Relaxed crystal structures

SrTeO3 (R3m), relaxed in HSE06:
{"group": "R3m", "cell": {"a": 6.066, "c": 8.882}, "sites": [["Sr", "3a", 0, 0, 0.06], ["Te", "3a", 0, 0, 0.4763], ["O", "9b", 0.1767, 0.3534, 0.2446]]}

PbTeO3 (R3m), relaxed in HSE06:
{"group": "R3m", "cell": {"a": 6.076, "c": 9.655}, "sites": [["Pb", "3a", 0, 0, 0.203], ["Te", "3a", 0, 0, 0.586], ["O", "9b", 0.1766, 0.3532, 0.3453]]}

SbAsO3 (R3m), relaxed in HSE06:
{"group": "R3m", "cell": {"a": 5.565, "c": 11.213}, "sites": [["Sb", "3a", 0, 0, 0.2316], ["As", "3a", 0, 0, 0.5803], ["O", "9b", 0.1729, 0.3458, 0.3266]]}

SbAsO3 (R3m), relaxed in HSE06:
{"group": "R3m", "cell": {"a": 5.567, "c": 12.287}, "sites": [["As", "3a", 0, 0, 0.254], ["Sb", "3a", 0, 0, 0.5733], ["O", "9b", 0.1603, 0.3206, 0.3262]]}

BiSbO3 (R3m), relaxed in HSE06:
{"group": "R3m", "cell": {"a": 5.998, "c": 10.925}, "sites": [["Bi", "3a", 0, 0, 0.224], ["Sb", "3a", 0, 0, 0.5687], ["O", "9b", 0.1697, 0.3394, 0.3267]]}

PbPoO3 (R3m), relaxed in r2SCAN:
{"group": "R3m", "cell": {"a": 6.139, "c": 8.492}, "sites": [["Pb", "3a", 0, 0, 0.1973], ["Po", "3a", 0, 0, 0.6019], ["O", "9b", 0.1621, 0.3242, 0.3849]]}

PbTeO3 (R3m), relaxed in HSE06:
{"group": "R3m", "cell": {"a": 6.763, "c": 9.041}, "sites": [["Te", "3a", 0, 0, 0.255], ["Pb", "3a", 0, 0, 0.6105], ["O", "9b", 0.1349, 0.2698, 0.3637]]}

PbTiO3 (Amm2), relaxed in HSE06:
{"group": "Amm2", "cell": {"a": 3.877, "b": 5.626, "c": 5.769}, "sites": [["Pb", "2a", 0, 0, 0], ["Ti", "2b", 0.5, 0, 0.5271], ["O", "2a", 0, 0, 0.5848], ["O", "4e", 0.5, 0.2507, 0.3294]]}
